Relaxed structures: amorphous Si88Zr12 oxynitride with 46% N

A learned potential made each cell by melting and quenching, and DFT then relaxed it at 0 K.

A cell of the glass, with its volume free (N30O35Si35Zr5), relaxed in r2SCAN+rVV10:
105
Lattice="10.7825 0 0 0 10.7825 0 0 0 10.7825" pbc="T T T"
O 3.976 9.78 0.026
O 4.823 7.328 0.198
O 2.349 0.904 0.54
N 10.773 2.205 0.48
Si 1.978 4.917 0.569
N 2.287 6.539 0.995
Si 1.044 7.659 1.028
O 6.643 8.815 1.095
Si 7.351 5.335 1.223
Si 7.95 9.725 1.165
Si 2.992 10.201 1.246
O 5.184 3.072 1.416
O 8.639 6.364 1.38
Si 1.246 2.007 1.606
N 2.279 3.486 1.567
Si 5.585 7.685 1.587
N 1.853 9.047 1.749
O 7.713 0.396 1.84
O 9.163 8.891 1.757
O 7.902 3.935 1.853
O 4.11 0.103 2.151
N 6.244 6.242 2.205
Si 3.875 3.469 2.296
N 0.228 7.133 2.441
Si 9.348 7.402 2.426
O 4.663 8.331 2.763
N 1.111 1.191 3.042
O 4.172 4.851 3.047
Si 1.306 8.134 3.313
Si 7.539 0.72 3.445
O 3.759 2.336 3.503
Si 8.011 3.753 3.463
Si 4.334 0.717 3.607
Si 5.564 5.531 3.631
N 8.075 2.203 4.015
O 9.147 4.818 3.951
O 8.913 7.757 3.973
N 5.937 0.732 4.051
O 6.622 4.385 4.056
N 2.551 7.303 4.123
N 0.38 9.331 4.061
O 8.48 10.35 4.126
O 0.583 3.576 4.202
Si 1.229 10.773 4.246
Si 4.167 7.898 4.272
N 2.976 0.148 4.519
Si 9.507 9.187 4.573
Zr 1.953 2.356 4.884
Si 10.42 4.612 4.921
N 5.134 6.605 4.859
O 2.833 4.534 5.432
N 0.49 6.062 5.401
Si 2.213 6.18 5.446
O 4.284 8.969 5.488
Zr 6.603 2.064 5.706
N 0.878 0.532 5.889
O 5.402 3.575 6.026
N 9.629 9.223 6.274
Si 3.866 3.643 6.441
N 3.211 2.095 6.501
N 9.969 4.309 6.577
N 6.841 8.647 6.594
Zr 3.339 10.724 6.562
O 5.523 0.515 6.698
O 8.825 6.661 6.658
O 8.272 2.065 6.79
Si 10.31 6.002 6.839
N 2.873 6.892 6.838
Zr 5.166 7.296 6.888
Si 8.42 8.193 6.974
Si 0.052 10.271 7.049
O 1.429 9.208 7.387
Si 6.173 9.964 7.43
Si 8.94 3.337 7.532
O 3.855 4.47 7.821
Si 1.807 7.621 7.912
O 7.591 4.159 7.985
N 4.727 9.252 8.044
N 0.38 6.625 8.179
O 6.296 6.373 8.302
O 7.304 10.58 8.429
N 10.098 0.026 8.517
O 8.672 8.358 8.602
O 2.935 0.152 8.879
Si 8.743 9.927 8.903
N 9.778 2.938 8.959
Si 7.327 5.355 9.038
Si 3.426 3.805 9.206
N 1.984 2.803 9.332
Si 3.639 9.398 9.284
N 2.722 7.933 9.377
O 8.867 5.868 9.465
Si 10.441 6.225 9.71
Si 2.998 1.511 9.831
N 4.449 2.513 9.772
Si 0.379 3.231 9.877
Zr 9.051 1.564 10.28
N 3.346 5.072 10.259
N 0.492 4.861 10.448
O 7.136 2.101 10.465
N 6.639 4.738 10.514
Si 3.402 6.756 10.495
O 8.559 10.231 10.518
O 10.777 7.581 10.577
Si 5.882 3.089 10.698

A cell of the glass, with its volume free (N28O32Si32Zr5), relaxed in r2SCAN+rVV10:
97
Lattice="10.5071 0 0 0 10.5071 0 0 0 10.5071" pbc="T T T"
O 7.452 8.355 0.061
Si 5.919 4.384 0.168
N 9.581 6.362 0.334
O 8.431 1.336 0.351
O 9.245 3.806 0.376
O 4.488 7.973 0.408
Si 2.84 2.896 0.528
O 3.142 1.322 0.696
O 5.036 10.367 0.771
Si 9.816 0.625 0.932
O 3.081 6.085 1.102
O 1.899 9.028 1.233
N 0.105 1.906 1.771
Si 3.963 7.275 1.798
Si 9.731 3.365 1.874
N 6.282 4.417 1.894
Si 9.733 6.223 2.057
O 5.957 1.871 2.227
N 2.341 3.222 2.159
O 9.46 10.131 2.206
Si 5.497 0.319 2.263
O 8.124 6.37 2.401
N 0.017 4.741 2.541
O 5.376 6.901 2.503
O 6.817 9.943 2.517
O 8.385 3.01 2.66
Si 6.611 5.905 2.735
O 0.05 7.412 2.72
Si 1.419 1.879 2.904
Si 6.792 3.102 2.857
O 3.153 7.878 3.12
Zr 1.246 8.938 3.052
O 1.67 0.359 3.307
Si 1.532 4.265 3.33
Si 8.204 10.162 3.277
O 4.481 0.141 3.533
O 2.344 5.437 4.069
O 8.5 8.802 4.074
O 8.113 0.951 4.275
N 1.211 2.842 4.362
O 6.592 5.79 4.37
N 6.683 3.239 4.567
O 1.424 8.443 5.077
Si 4.389 0.345 5.18
Zr 3.035 6.943 5.156
Si 7.17 1.791 5.369
Si 6.704 4.684 5.53
Si 8.438 8.682 5.671
N 5.902 0.77 5.821
N 3.094 1.301 5.81
Si 1.704 2.338 5.971
N 9.492 7.416 6.131
O 6.901 8.507 6.126
N 4.116 9.351 6.116
O 9.196 9.992 6.238
N 4.78 6.811 6.266
Si 0.555 8.015 6.411
N 7.986 5.01 6.717
O 1.57 6.752 6.724
Si 5.387 8.311 6.732
O 3.053 5.043 6.833
N 7.623 2.284 6.976
N 5.651 4.297 6.964
N 1.151 3.626 7.083
Si 4.514 5.509 7.337
Si 8.944 6.29 7.332
N 1.053 1.259 7.359
O 0.854 9.179 7.513
Zr 2.784 10.451 7.452
Si 1.477 5.229 7.6
Si 7.149 3.772 7.691
Zr 6.23 0.941 7.885
Zr 9.813 0.127 8.021
N 10.298 5.694 8.128
Si 0.839 2.62 8.42
N 5.723 8.415 8.472
N 8.268 7.3 8.56
N 7.795 10.305 8.556
N 4.328 0.864 8.678
O 9.714 2.338 8.828
N 4.24 6.165 8.913
Si 7.376 8.752 8.942
N 7.013 3.352 9.429
N 1.754 5.314 9.387
Si 0.329 6.28 9.633
O 2.694 9.773 9.557
Si 5.288 7.249 9.682
O 0.973 7.77 9.67
O 1.698 2.735 9.793
Si 8.542 2.694 9.967
Si 3.265 5.41 10.096
N 0.025 10.312 10.129
Si 3.892 0.297 10.197
Si 8.038 6.822 10.231
N 6.46 6.016 10.274
Si 1.292 9.205 10.278
N 4.166 3.942 10.458

A cell of the glass, with its volume free (N28O32Si33Zr4), relaxed in r2SCAN+rVV10:
97
Lattice="10.6994 0 0 0 10.6994 0 0 0 10.6994" pbc="T T T"
O 2.173 1.093 0.084
N 6.591 3.762 0.109
N 1.749 3.802 0.165
N 3.755 9.645 0.209
O 9.374 4.958 0.292
O 10.436 1.778 0.592
Si 2.958 8.08 0.614
O 8.884 10.206 0.568
Si 5.231 8.921 0.73
Zr 0.771 5.391 0.816
O 4.522 7.441 0.817
Si 7.23 10.278 1.026
N 7.012 1.254 1.286
Si 10.071 0.523 1.597
O 4.074 4.045 1.888
O 2.427 8.327 2.091
N 6.271 9.328 2.139
N 0.51 10.261 2.12
O 8.082 3.544 2.524
Si 7.701 1.961 2.69
N 1.953 5.595 2.674
O 0.166 7.499 2.728
Si 1.091 8.92 2.746
O 9.057 1.055 2.772
O 10.235 5.039 2.981
Si 3.259 4.623 3.133
Si 8.876 4.414 3.621
Si 0.639 6.155 3.574
O 4.136 9.15 3.736
Si 5.763 9.033 3.75
O 4.485 5.43 3.92
O 2.536 3.375 3.988
O 6.85 1.887 4.076
O 8.051 5.654 4.237
O 9.076 8.213 4.366
N 6.228 7.507 4.504
N 1.41 9.013 4.507
O 9.236 3.35 4.787
Si 7.918 7.169 4.877
O 6.237 10.056 4.92
Si 4.899 6.52 5.02
Si 3.087 8.857 4.958
Si 10.61 8.294 5.139
N 0.42 6.6 5.248
O 3.539 7.325 5.412
Si 2.289 3.426 5.594
Si 6.612 2.146 5.662
O 3.583 4.304 5.94
N 6.427 3.764 6.122
Si 10.04 3.14 6.18
N 0.795 4.095 6.176
N 5.213 1.355 6.263
N 3.745 9.766 6.291
Si 5.419 10.357 6.307
N 10.52 1.519 6.471
N 8.235 6.928 6.539
O 7.829 1.502 6.562
N 2.565 2.059 6.581
O 5.258 5.89 6.644
N 10.061 9.045 6.589
Si 4.94 4.208 6.729
Si 0.84 5.817 6.77
Zr 7.673 5.095 7.235
Si 10.234 10.623 7.17
O 9.176 3.872 7.343
Si 4.036 1.763 7.42
O 2.306 5.838 7.424
Si 1.21 1.671 7.462
Si 9.299 7.763 7.604
N 6.53 10.118 7.625
O 1.242 10.671 7.6
Si 2.803 9.899 7.732
Si 7.624 0.728 7.992
O 4.538 3.235 8.032
N 10.697 6.772 8.028
Zr 3.83 6.789 8.294
N 2.452 8.409 8.321
N 9.181 0.183 8.498
N 3.609 0.505 8.529
O 5.538 7.83 8.503
Si 6.698 8.875 8.802
O 0.874 2.3 8.886
N 8.354 8.381 8.923
O 7.585 5.538 9.13
Si 1.056 7.802 9.144
O 7.071 1.63 9.21
O 4.324 5.388 9.524
Si 9.382 9.578 9.672
N 0.19 9.047 9.764
Si 3.62 0.551 10.29
Si 7.897 4.681 10.45
N 6.467 9.519 10.399
Si 1.103 2.26 10.513
N 1.906 6.967 10.455
N 4.703 1.816 10.594
Si 6.37 2.11 10.626
Zr 4.025 3.831 10.673

A cell of the glass, with its volume free (N28O34Si33Zr5), relaxed in r2SCAN+rVV10:
100
Lattice="10.6165 0 0 0 10.6165 0 0 0 10.6165" pbc="T T T"
O 9.368 1.529 0.348
Si 0.059 2.52 0.289
N 6.865 6.756 0.578
N 5.138 9.53 0.643
N 1.574 1.701 0.725
Si 3.111 2.627 0.745
N 4.099 1.304 0.76
O 6.78 4.193 0.773
Si 5.547 0.55 0.87
N 7.85 9.155 1.046
Si 6.287 8.36 1.088
N 0.524 7.185 1.266
Zr 9.072 7.47 1.278
O 9.042 5.369 1.439
O 2.408 9.941 1.638
Zr 8.636 0.261 1.691
O 10.547 3.298 1.749
Si 1.335 0.549 1.945
O 3.313 3.636 2.043
O 10.528 10.404 1.956
O 6.524 0.996 2.237
Zr 6.994 5.231 2.417
N 3.066 7.326 2.423
Si 10.03 4.608 2.455
Si 1.341 6.936 2.701
N 5.879 7.788 2.779
Si 2.672 8.948 2.897
O 4.862 5.363 3.154
O 8.256 6.9 3.169
O 6.04 3.459 3.345
N 0.764 5.381 3.281
Si 4.469 6.943 3.301
Si 4.189 3.679 3.444
N 1.661 1.061 3.573
Si 5.977 1.82 3.583
O 8.798 4.188 3.577
N 1.208 8.408 3.699
N 4.333 1.903 3.768
Si 7.251 8.032 3.825
N 8.049 9.487 3.773
O 9.362 1.142 3.994
N 3.646 9.774 4.022
Si 3.217 0.808 4.348
Si 0.315 1.361 4.568
Si 1.434 4.428 4.561
Si 8.183 0.161 4.718
N 3.111 4.072 4.781
N 6.873 1.278 4.898
N 0.255 3.112 4.851
O 4.172 7.287 4.881
Si 9.352 3.935 5.139
O 6.824 7.452 5.27
Si 0.956 8.892 5.317
Si 3.795 8.783 5.424
O 9.503 5.46 5.703
N 0.371 10.525 5.677
O 3.125 0.881 5.967
N 1.48 5.359 6.049
O 10.583 7.796 5.994
O 2.35 8.712 6.169
N 8.338 3.259 6.28
Si 7.48 1.796 6.415
Si 0.118 6.238 6.421
O 4.9 9.458 6.361
N 8.401 0.204 6.475
Si 2.79 4.344 6.533
O 6.659 5.225 6.669
Si 6.739 6.855 6.755
Si 10.073 0.224 7.086
N 2.253 2.923 7.306
Si 3.11 1.424 7.505
O 10.316 1.732 7.522
Si 7.403 4.04 7.562
O 3.83 4.928 7.605
N 8.086 7.631 7.576
O 5.527 7.4 7.65
N 6.729 2.373 7.841
Si 8.1 9.376 7.773
Si 5.208 8.986 7.898
O 10.439 6.204 8.038
O 9.658 9.734 8.24
N 6.606 9.975 8.31
Si 0.967 2.417 8.351
O 1.86 0.898 8.531
N 4.388 0.978 8.479
Si 8.895 6.508 8.611
Si 6.032 1.047 8.758
N 7.9 5.101 8.912
O 3.948 8.934 8.851
Si 3.701 4.958 9.258
N 0.359 3.367 9.531
O 5.243 5.262 9.593
O 2.647 6.111 9.639
Zr 1.058 7.258 9.91
O 9.453 7.295 9.898
O 1.555 9.077 9.876
O 3.295 3.584 10.039
Zr 3.185 10.297 10.067
Si 6.702 5.353 10.228
O 6.555 1.131 10.306

A cell of the glass, with its volume free (N28O32Si33Zr4), relaxed in r2SCAN+rVV10:
97
Lattice="10.4355 0 0 0 10.4355 0 0 0 10.4355" pbc="T T T"
N 8.043 6.98 0.244
Si 1.54 1.079 0.344
N 2.74 2.358 0.292
O 6.346 9.519 0.272
O 5.649 1.778 0.376
O 0.122 1.926 0.352
Si 5.54 8.132 0.393
Si 6.758 0.615 0.667
O 8.441 3.296 0.844
Si 2.449 3.948 0.774
O 3.783 4.863 1.033
Si 0.593 5.968 1.049
N 3.944 8.339 1.026
N 2.001 0.052 1.657
O 6.035 7.224 1.709
N 9.631 5.66 1.897
Si 7.735 6.703 1.918
Si 3.488 9.733 2.022
O 1.497 3.925 2.138
Si 8.618 4.333 2.076
O 7.197 5.166 2.235
O 1.835 6.613 2.179
O 7.04 0.702 2.284
Zr 4.141 6.302 2.4
O 4.584 0.355 2.569
O 8.076 7.624 3.213
N 0.16 8.514 3.274
O 9.642 0.822 3.389
N 2.996 8.791 3.401
Zr 1.068 0.226 3.519
Si 5.943 0.695 3.54
O 8.656 3.499 3.474
Si 1.588 7.712 3.461
Si 1.958 3.822 3.7
N 3.522 4.461 3.742
O 5.566 2.438 3.941
Si 9.272 8.071 4.248
N 1.649 2.206 4.269
N 4.734 6.988 4.314
Si 4.599 3.612 4.645
Si 4.329 8.627 4.582
N 5.668 9.747 4.627
Si 8.886 0.63 4.788
N 0.86 4.522 4.933
N 7.249 1.098 4.958
Zr 7.516 3.246 4.985
O 5.851 4.673 5.09
N 1.71 7.169 5.124
O 8.799 9.448 5.078
O 1.063 9.964 5.415
Si 0.662 2.897 5.457
N 9.55 6.811 5.527
Si 5.525 6.294 5.642
N 9.45 2.141 5.702
Si 0.646 6.003 5.781
Si 1.825 8.654 6.001
N 3.48 9.004 5.98
O 4.161 3.045 6.112
Si 6.45 10.416 6.074
N 6.844 7.091 6.152
O 8.177 4.654 6.609
Si 8.266 6.462 6.61
N 5.121 0.639 6.962
O 4.501 6.17 6.973
O 0.929 2.809 7.094
O 6.587 2.856 7.198
Si 4.998 2.29 7.277
Si 3.831 10.017 7.288
Si 9.898 2.171 7.41
O 0.89 5.79 7.45
O 7.451 10.096 7.375
O 2.472 0.511 7.479
O 1.209 8.69 7.562
N 9.929 0.564 7.842
Si 7.667 3.846 7.995
Si 1.04 10.309 8.022
N 8.517 6.622 8.303
Si 4.361 7.108 8.291
N 4.036 8.762 8.409
N 9.015 3.02 8.603
Si 8.509 10.347 8.611
O 4.39 2.574 8.716
Si 1.374 5.99 9
O 2.895 6.641 9.007
O 6.861 4.699 9.086
O 9.097 9.026 9.26
Si 7.156 6.294 9.364
N 5.628 7.031 9.466
Si 9.276 7.485 9.589
N 1.239 10.286 9.664
Zr 2.58 8.786 9.881
N 8.062 0.905 9.99
O 3.818 0.153 10.066
Si 4.189 1.705 10.098
N 0.474 7.139 10.057
Si 9.079 2.276 10.219
N 1.327 4.869 10.297
